Relaxed structures from a DFT study of these cases:
- a 2-atom Ru cluster on bare MgO(100)
- a single Ru adatom on bare MgO(100)
- a 3-atom Ru cluster on bare MgO(100)
- a 4-atom Ru cluster on bare MgO(100)
- a 5-atom Ru cluster on bare MgO(100)
- a 6-atom Ru cluster on bare MgO(100)

They can include metastable forms and reference structures, such as a clean host or a free molecule. Learned potentials proposed many of the starting structures, and made any amorphous part.

A slab (Mg48O48Ru6, net moment 2 μB), relaxed in r2SCAN+rVV10 with the first 32 atoms held:
102
Lattice="11.8655 0 0 0 11.8655 0 0 0 22.7" pbc="T T F"
O 1.465 1.476 2
O 4.431 1.476 2
O 7.398 1.476 2
O 10.364 1.476 2
Mg 2.948 2.96 2.04
Mg 5.915 2.96 2.04
Mg 8.881 2.96 2.04
Mg 11.847 2.96 2.04
O 1.465 4.443 2
O 4.431 4.443 2
O 7.398 4.443 2
O 10.364 4.443 2
Mg 2.948 5.926 2.04
Mg 5.915 5.926 2.04
Mg 8.881 5.926 2.04
Mg 11.847 5.926 2.04
O 1.465 7.409 2
O 4.431 7.409 2
O 7.398 7.409 2
O 10.364 7.409 2
Mg 2.948 8.892 2.04
Mg 5.915 8.892 2.04
Mg 8.881 8.892 2.04
Mg 11.847 8.892 2.04
O 1.465 10.376 2
O 4.431 10.376 2
O 7.398 10.376 2
O 10.364 10.376 2
Mg 2.948 11.859 2.04
Mg 5.915 11.859 2.04
Mg 8.881 11.859 2.04
Mg 11.847 11.859 2.04
Mg 1.467 1.476 4.128
Mg 4.432 1.477 4.118
Mg 7.394 1.477 4.116
Mg 10.364 1.476 4.125
O 2.954 2.964 4.109
O 5.914 2.959 4.113
O 8.873 2.962 4.11
O 11.844 2.966 4.112
Mg 1.47 4.438 4.121
Mg 4.432 4.439 4.116
Mg 7.388 4.433 4.11
Mg 10.36 4.433 4.116
O 2.942 5.928 4.127
O 5.917 5.918 4.109
O 8.882 5.927 4.121
O 11.842 5.94 4.14
Mg 1.486 7.402 4.111
Mg 4.429 7.41 4.126
Mg 7.387 7.403 4.114
Mg 10.353 7.397 4.108
O 5.921 8.889 4.112
O 8.895 8.887 4.137
O 11.846 8.892 4.142
Mg 1.49 10.4 4.118
Mg 4.431 10.377 4.128
Mg 7.393 10.382 4.12
Mg 10.357 10.396 4.109
O 2.95 11.861 4.124
O 5.92 11.864 4.11
O 8.883 11.852 4.127
O 2.935 8.891 4.151
O 11.845 11.846 4.151
Mg 0.022 8.931 6.135
Mg 8.84 0.031 6.24
O 1.482 1.515 6.202
O 4.443 1.487 6.23
O 7.388 1.482 6.232
O 10.338 1.505 6.201
Mg 2.951 2.96 6.202
Mg 5.91 2.955 6.204
Mg 8.871 2.955 6.199
Mg 11.848 2.964 6.206
O 1.47 4.431 6.22
O 4.437 4.433 6.232
O 7.387 4.432 6.229
O 10.346 4.431 6.228
Mg 11.838 5.826 6.243
Mg 2.984 5.885 6.24
Mg 5.909 5.916 6.199
Mg 8.829 5.875 6.196
O 1.466 7.359 6.247
O 4.46 7.383 6.202
O 7.385 7.392 6.227
Mg 5.919 8.893 6.206
Mg 8.781 8.88 6.229
O 1.503 10.416 6.239
O 4.472 10.393 6.2
O 7.39 10.38 6.223
O 10.314 10.376 6.248
Mg 5.915 11.862 6.202
Mg 2.992 0.035 6.257
O 10.308 7.36 6.28
Mg 11.844 0.144 6.354
Mg 3.099 8.891 6.362
Ru 1.083 7.706 8.262
Ru 10.656 10.002 8.26
Ru 1.365 10.286 8.343
Ru 10.648 7.693 8.405
Ru 2.704 8.829 9.376
Ru 11.763 11.621 9.396

A slab (Mg48O48Ru6, net moment 4 μB), relaxed in r2SCAN+rVV10 with the first 32 atoms held:
102
Lattice="11.8655 0 0 0 11.8655 0 0 0 22.7" pbc="T T F"
O 1.465 1.476 2
O 4.431 1.476 2
O 7.398 1.476 2
O 10.364 1.476 2
Mg 2.948 2.96 2.04
Mg 5.915 2.96 2.04
Mg 8.881 2.96 2.04
Mg 11.847 2.96 2.04
O 1.465 4.443 2
O 4.431 4.443 2
O 7.398 4.443 2
O 10.364 4.443 2
Mg 2.948 5.926 2.04
Mg 5.915 5.926 2.04
Mg 8.881 5.926 2.04
Mg 11.847 5.926 2.04
O 1.465 7.409 2
O 4.431 7.409 2
O 7.398 7.409 2
O 10.364 7.409 2
Mg 2.948 8.892 2.04
Mg 5.915 8.892 2.04
Mg 8.881 8.892 2.04
Mg 11.847 8.892 2.04
O 1.465 10.376 2
O 4.431 10.376 2
O 7.398 10.376 2
O 10.364 10.376 2
Mg 2.948 11.859 2.04
Mg 5.915 11.859 2.04
Mg 8.881 11.859 2.04
Mg 11.847 11.859 2.04
Mg 1.477 1.488 4.11
Mg 4.436 1.48 4.119
Mg 7.393 1.48 4.12
Mg 10.352 1.488 4.111
O 11.847 2.948 4.141
O 2.946 2.959 4.124
O 5.915 2.965 4.113
O 8.883 2.959 4.124
Mg 1.467 4.446 4.125
Mg 4.434 4.447 4.117
Mg 7.395 4.448 4.117
Mg 10.362 4.446 4.126
O 2.95 5.926 4.116
O 5.915 5.926 4.115
O 8.879 5.926 4.116
O 11.847 5.925 4.119
Mg 1.467 7.407 4.126
Mg 4.434 7.407 4.118
Mg 7.396 7.407 4.118
Mg 10.362 7.408 4.126
O 2.949 8.892 4.121
O 5.915 8.888 4.114
O 8.88 8.892 4.121
O 11.847 8.902 4.137
Mg 1.479 10.361 4.11
Mg 4.436 10.371 4.12
Mg 7.393 10.371 4.121
Mg 10.35 10.361 4.11
O 2.94 11.86 4.133
O 5.915 11.859 4.114
O 8.889 11.86 4.132
O 11.847 11.86 4.138
O 1.498 1.502 6.244
O 4.446 1.486 6.217
O 7.383 1.486 6.218
O 10.331 1.502 6.243
Mg 2.989 2.996 6.222
Mg 5.915 2.963 6.204
Mg 8.84 2.996 6.222
O 1.474 4.453 6.23
O 4.439 4.451 6.231
O 7.39 4.451 6.231
O 10.355 4.452 6.23
Mg 2.951 5.928 6.208
Mg 5.915 5.927 6.205
Mg 8.877 5.928 6.208
Mg 11.847 5.928 6.212
O 1.472 7.399 6.227
O 4.438 7.403 6.232
O 7.391 7.403 6.232
O 10.357 7.398 6.227
Mg 2.982 8.861 6.23
Mg 5.915 8.889 6.206
Mg 8.847 8.861 6.23
O 1.506 10.35 6.221
O 4.448 10.367 6.221
O 7.381 10.367 6.221
O 10.323 10.35 6.221
Mg 11.847 11.838 6.156
Mg 3.034 11.855 6.24
Mg 5.915 11.859 6.207
Mg 8.795 11.855 6.24
Mg 11.847 3.032 6.264
Mg 11.847 8.826 6.265
Ru 1.224 1.164 8.388
Ru 10.605 1.164 8.388
Ru 1.215 10.708 8.389
Ru 10.614 10.708 8.389
Ru 11.847 1.145 10.364
Ru 11.847 10.721 10.36

A slab (Mg48O48Ru6, net moment 2 μB), relaxed in PBEsol with the first 32 atoms held:
102
Lattice="11.8655 0 0 0 11.8655 0 0 0 22.7" pbc="T T F"
O 1.465 1.476 2
O 4.431 1.476 2
O 7.398 1.476 2
O 10.364 1.476 2
Mg 2.948 2.96 2.04
Mg 5.915 2.96 2.04
Mg 8.881 2.96 2.04
Mg 11.847 2.96 2.04
O 1.465 4.443 2
O 4.431 4.443 2
O 7.398 4.443 2
O 10.364 4.443 2
Mg 2.948 5.926 2.04
Mg 5.915 5.926 2.04
Mg 8.881 5.926 2.04
Mg 11.847 5.926 2.04
O 1.465 7.409 2
O 4.431 7.409 2
O 7.398 7.409 2
O 10.364 7.409 2
Mg 2.948 8.892 2.04
Mg 5.915 8.892 2.04
Mg 8.881 8.892 2.04
Mg 11.847 8.892 2.04
O 1.465 10.376 2
O 4.431 10.376 2
O 7.398 10.376 2
O 10.364 10.376 2
Mg 2.948 11.859 2.04
Mg 5.915 11.859 2.04
Mg 8.881 11.859 2.04
Mg 11.847 11.859 2.04
O 5.92 -0.001 4.122
Mg 1.466 1.475 4.144
Mg 4.433 1.478 4.13
Mg 7.396 1.476 4.13
Mg 10.366 1.472 4.142
O 2.954 2.965 4.122
O 5.914 2.959 4.126
O 8.874 2.961 4.122
O 11.844 2.965 4.125
Mg 1.47 4.439 4.136
Mg 4.431 4.441 4.13
Mg 7.388 4.433 4.123
Mg 10.359 4.432 4.13
O 2.941 5.93 4.142
O 5.916 5.919 4.122
O 8.882 5.927 4.136
Mg 1.486 7.402 4.121
Mg 4.427 7.411 4.142
Mg 7.387 7.404 4.13
Mg 10.351 7.396 4.118
O 5.92 8.889 4.125
Mg 1.492 10.403 4.13
Mg 4.43 10.377 4.144
Mg 7.394 10.381 4.136
Mg 10.357 10.396 4.121
O 2.952 11.862 4.136
O 8.885 11.852 4.142
O 11.84 5.942 4.156
O 2.932 8.892 4.167
O 8.896 8.886 4.156
O 11.847 8.892 4.153
O 11.847 11.843 4.167
Mg 0.024 8.935 6.148
O 1.486 1.52 6.23
O 10.337 1.504 6.234
Mg 2.954 2.962 6.225
Mg 5.91 2.955 6.227
Mg 8.87 2.952 6.223
Mg 11.848 2.964 6.229
O 1.471 4.431 6.249
Mg 5.907 5.915 6.223
Mg 8.825 5.87 6.223
O 4.46 7.382 6.233
Mg 5.919 8.893 6.229
O 4.475 10.396 6.23
O 7.385 10.382 6.249
Mg 5.917 11.864 6.225
Mg 2.997 0.042 6.284
Mg 8.84 0.027 6.275
O 4.445 1.491 6.258
O 7.388 1.482 6.262
O 4.437 4.433 6.262
O 7.384 4.429 6.257
O 10.344 4.426 6.256
Mg 11.836 5.821 6.276
Mg 2.982 5.885 6.275
O 10.303 7.348 6.319
O 1.458 7.357 6.276
O 7.381 7.389 6.255
Mg 8.775 8.881 6.276
O 1.518 10.428 6.276
O 10.312 10.368 6.277
Mg 11.849 0.149 6.41
Mg 3.104 8.894 6.41
Ru 1.065 7.728 8.264
Ru 10.684 9.975 8.265
Ru 10.638 7.682 8.405
Ru 1.381 10.291 8.368
Ru 2.7 8.813 9.377
Ru 11.769 11.608 9.379

A slab (Mg48O48Ru6, net moment 2 μB), relaxed in rev-vdW-DF2 with the first 32 atoms held:
102
Lattice="11.8655 0 0 0 11.8655 0 0 0 22.7" pbc="T T F"
O 1.465 1.476 2
O 4.431 1.476 2
O 7.398 1.476 2
O 10.364 1.476 2
Mg 2.948 2.96 2.04
Mg 5.915 2.96 2.04
Mg 8.881 2.96 2.04
Mg 11.847 2.96 2.04
O 1.465 4.443 2
O 4.431 4.443 2
O 7.398 4.443 2
O 10.364 4.443 2
Mg 2.948 5.926 2.04
Mg 5.915 5.926 2.04
Mg 8.881 5.926 2.04
Mg 11.847 5.926 2.04
O 1.465 7.409 2
O 4.431 7.409 2
O 7.398 7.409 2
O 10.364 7.409 2
Mg 2.948 8.892 2.04
Mg 5.915 8.892 2.04
Mg 8.881 8.892 2.04
Mg 11.847 8.892 2.04
O 1.465 10.376 2
O 4.431 10.376 2
O 7.398 10.376 2
O 10.364 10.376 2
Mg 2.948 11.859 2.04
Mg 5.915 11.859 2.04
Mg 8.881 11.859 2.04
Mg 11.847 11.859 2.04
Mg 4.432 1.477 4.146
Mg 7.395 1.476 4.146
O 2.953 2.965 4.139
O 5.914 2.959 4.143
O 8.874 2.961 4.14
O 11.844 2.965 4.142
Mg 4.431 4.44 4.146
Mg 7.388 4.433 4.139
Mg 10.36 4.433 4.146
O 5.916 5.919 4.14
Mg 1.485 7.403 4.137
Mg 7.388 7.405 4.146
Mg 10.353 7.397 4.135
O 5.92 8.889 4.142
Mg 1.49 10.401 4.147
Mg 10.357 10.395 4.137
O 5.919 11.864 4.139
Mg 1.467 1.476 4.16
Mg 10.365 1.473 4.158
Mg 1.47 4.439 4.152
O 2.941 5.93 4.158
O 8.882 5.927 4.152
O 11.842 5.941 4.171
Mg 4.428 7.411 4.158
O 2.932 8.892 4.18
O 8.896 8.886 4.171
O 11.847 8.892 4.175
Mg 4.43 10.377 4.16
Mg 7.393 10.381 4.152
O 11.847 11.843 4.181
O 2.951 11.862 4.152
O 8.884 11.851 4.158
Mg 0.018 8.928 6.188
Mg 2.994 0.039 6.319
Mg 8.841 0.027 6.306
O 1.484 1.515 6.259
O 4.444 1.489 6.288
O 7.389 1.482 6.292
O 10.339 1.501 6.262
Mg 2.953 2.961 6.262
Mg 5.91 2.955 6.265
Mg 8.871 2.953 6.261
Mg 11.848 2.963 6.266
O 1.47 4.433 6.278
O 4.436 4.434 6.292
O 7.386 4.431 6.287
O 10.345 4.429 6.285
Mg 11.836 5.827 6.307
Mg 2.982 5.886 6.306
Mg 5.908 5.916 6.261
Mg 8.829 5.874 6.257
O 1.46 7.363 6.312
O 4.456 7.384 6.262
O 7.384 7.39 6.285
O 10.313 7.358 6.346
Mg 5.918 8.893 6.266
Mg 8.782 8.881 6.306
O 1.511 10.422 6.31
O 4.47 10.394 6.259
O 7.387 10.381 6.278
O 10.318 10.371 6.311
Mg 5.916 11.863 6.263
Mg 11.848 0.137 6.43
Mg 3.092 8.893 6.433
Ru 1.076 7.717 8.334
Ru 10.672 9.986 8.333
Ru 1.393 10.303 8.44
Ru 10.629 7.675 8.485
Ru 2.72 8.81 9.452
Ru 11.767 11.63 9.453

A slab (Mg48O48Ru6, net moment 4 μB), relaxed in PBEsol with the first 32 atoms held:
102
Lattice="11.8655 0 0 0 11.8655 0 0 0 22.7" pbc="T T F"
O 1.465 1.476 2
O 4.431 1.476 2
O 7.398 1.476 2
O 10.364 1.476 2
Mg 2.948 2.96 2.04
Mg 5.915 2.96 2.04
Mg 8.881 2.96 2.04
Mg 11.847 2.96 2.04
O 1.465 4.443 2
O 4.431 4.443 2
O 7.398 4.443 2
O 10.364 4.443 2
Mg 2.948 5.926 2.04
Mg 5.915 5.926 2.04
Mg 8.881 5.926 2.04
Mg 11.847 5.926 2.04
O 1.465 7.409 2
O 4.431 7.409 2
O 7.398 7.409 2
O 10.364 7.409 2
Mg 2.948 8.892 2.04
Mg 5.915 8.892 2.04
Mg 8.881 8.892 2.04
Mg 11.847 8.892 2.04
O 1.465 10.376 2
O 4.431 10.376 2
O 7.398 10.376 2
O 10.364 10.376 2
Mg 2.948 11.859 2.04
Mg 5.915 11.859 2.04
Mg 8.881 11.859 2.04
Mg 11.847 11.859 2.04
Mg 1.479 1.489 4.122
Mg 4.436 1.48 4.135
Mg 7.393 1.48 4.135
Mg 10.35 1.489 4.122
O 2.947 2.96 4.137
O 5.915 2.965 4.124
O 8.882 2.96 4.137
Mg 1.467 4.445 4.141
Mg 4.434 4.447 4.131
Mg 7.395 4.447 4.131
Mg 10.362 4.445 4.141
O 2.95 5.926 4.13
O 5.915 5.926 4.127
O 8.879 5.926 4.13
O 11.847 5.926 4.132
Mg 1.468 7.407 4.14
Mg 4.434 7.406 4.131
Mg 7.395 7.406 4.132
Mg 10.361 7.407 4.141
O 2.948 8.892 4.136
O 5.915 8.887 4.125
O 8.881 8.892 4.136
Mg 1.48 10.362 4.122
Mg 4.436 10.372 4.135
Mg 7.393 10.372 4.135
Mg 10.349 10.362 4.122
O 2.938 11.859 4.149
O 5.915 11.859 4.124
O 8.891 11.859 4.149
O 11.847 2.947 4.154
O 11.847 8.904 4.153
O 11.847 11.859 4.153
O 4.451 1.487 6.245
O 7.378 1.487 6.245
Mg 5.915 2.964 6.228
Mg 2.953 5.926 6.232
Mg 5.915 5.926 6.229
Mg 8.876 5.926 6.233
Mg 11.847 5.926 6.236
Mg 5.915 8.888 6.228
O 4.451 10.365 6.245
O 7.378 10.365 6.245
Mg 5.915 11.859 6.229
Mg 11.847 11.853 6.176
O 1.506 1.51 6.264
O 10.323 1.51 6.264
Mg 2.99 2.994 6.256
Mg 8.839 2.994 6.256
Mg 11.847 3.029 6.293
O 1.474 4.454 6.26
O 4.44 4.451 6.261
O 7.389 4.451 6.261
O 10.355 4.454 6.26
O 1.474 7.398 6.259
O 4.439 7.401 6.261
O 7.39 7.401 6.261
O 10.356 7.398 6.26
Mg 11.847 8.823 6.291
Mg 2.988 8.859 6.259
Mg 8.841 8.859 6.259
O 1.505 10.342 6.26
O 10.324 10.342 6.26
Mg 3.04 11.858 6.28
Mg 8.789 11.858 6.281
Ru 1.214 1.135 8.393
Ru 10.615 1.135 8.393
Ru 1.214 10.718 8.395
Ru 10.615 10.718 8.395
Ru 11.847 1.12 10.368
Ru 11.847 10.734 10.37

A slab (Mg48O48Ru6, net moment 4 μB), relaxed in rev-vdW-DF2 with the first 32 atoms held:
102
Lattice="11.8655 0 0 0 11.8655 0 0 0 22.7" pbc="T T F"
O 1.465 1.476 2
O 4.431 1.476 2
O 7.398 1.476 2
O 10.364 1.476 2
Mg 2.948 2.96 2.04
Mg 5.915 2.96 2.04
Mg 8.881 2.96 2.04
Mg 11.847 2.96 2.04
O 1.465 4.443 2
O 4.431 4.443 2
O 7.398 4.443 2
O 10.364 4.443 2
Mg 2.948 5.926 2.04
Mg 5.915 5.926 2.04
Mg 8.881 5.926 2.04
Mg 11.847 5.926 2.04
O 1.465 7.409 2
O 4.431 7.409 2
O 7.398 7.409 2
O 10.364 7.409 2
Mg 2.948 8.892 2.04
Mg 5.915 8.892 2.04
Mg 8.881 8.892 2.04
Mg 11.847 8.892 2.04
O 1.465 10.376 2
O 4.431 10.376 2
O 7.398 10.376 2
O 10.364 10.376 2
Mg 2.948 11.859 2.04
Mg 5.915 11.859 2.04
Mg 8.881 11.859 2.04
Mg 11.847 11.859 2.04
Mg 1.478 1.488 4.139
Mg 10.351 1.488 4.139
O 5.915 2.965 4.142
Mg 4.434 4.446 4.147
Mg 7.395 4.446 4.147
O 2.95 5.926 4.147
O 5.915 5.926 4.144
O 8.879 5.926 4.147
O 11.847 5.926 4.15
Mg 4.434 7.406 4.148
Mg 7.395 7.406 4.148
O 5.915 8.887 4.142
Mg 1.478 10.364 4.139
Mg 10.351 10.364 4.139
O 5.915 11.859 4.142
Mg 4.436 1.48 4.15
Mg 7.393 1.48 4.151
O 11.847 2.948 4.17
O 2.947 2.96 4.152
O 8.882 2.96 4.152
Mg 1.467 4.445 4.157
Mg 10.362 4.445 4.157
Mg 1.467 7.407 4.156
Mg 10.362 7.407 4.157
O 2.947 8.892 4.153
O 8.882 8.892 4.153
O 11.847 8.904 4.169
Mg 4.436 10.372 4.151
Mg 7.394 10.372 4.151
O 2.939 11.859 4.163
O 8.89 11.859 4.163
O 11.847 11.859 4.172
Mg 11.847 11.858 6.215
O 1.502 1.503 6.295
O 4.448 1.486 6.274
O 7.381 1.486 6.274
O 10.327 1.503 6.295
Mg 2.986 2.991 6.289
Mg 5.915 2.963 6.265
Mg 8.843 2.991 6.289
Mg 11.847 3.021 6.322
O 1.473 4.451 6.289
O 4.439 4.45 6.29
O 7.39 4.45 6.291
O 10.356 4.451 6.289
Mg 2.952 5.926 6.27
Mg 5.915 5.926 6.267
Mg 8.877 5.926 6.27
Mg 11.847 5.926 6.274
O 1.472 7.4 6.289
O 4.439 7.402 6.291
O 7.39 7.402 6.291
O 10.356 7.4 6.289
Mg 11.847 8.829 6.319
Mg 2.986 8.861 6.292
Mg 5.915 8.889 6.266
Mg 8.843 8.861 6.292
O 1.5 10.348 6.293
O 10.329 10.348 6.293
O 4.447 10.367 6.274
O 7.382 10.367 6.274
Mg 3.032 11.859 6.308
Mg 5.915 11.859 6.267
Mg 8.797 11.859 6.308
Ru 1.225 1.144 8.478
Ru 10.603 1.144 8.478
Ru 1.223 10.709 8.471
Ru 10.606 10.709 8.471
Ru 11.847 1.121 10.468
Ru 11.847 10.718 10.462
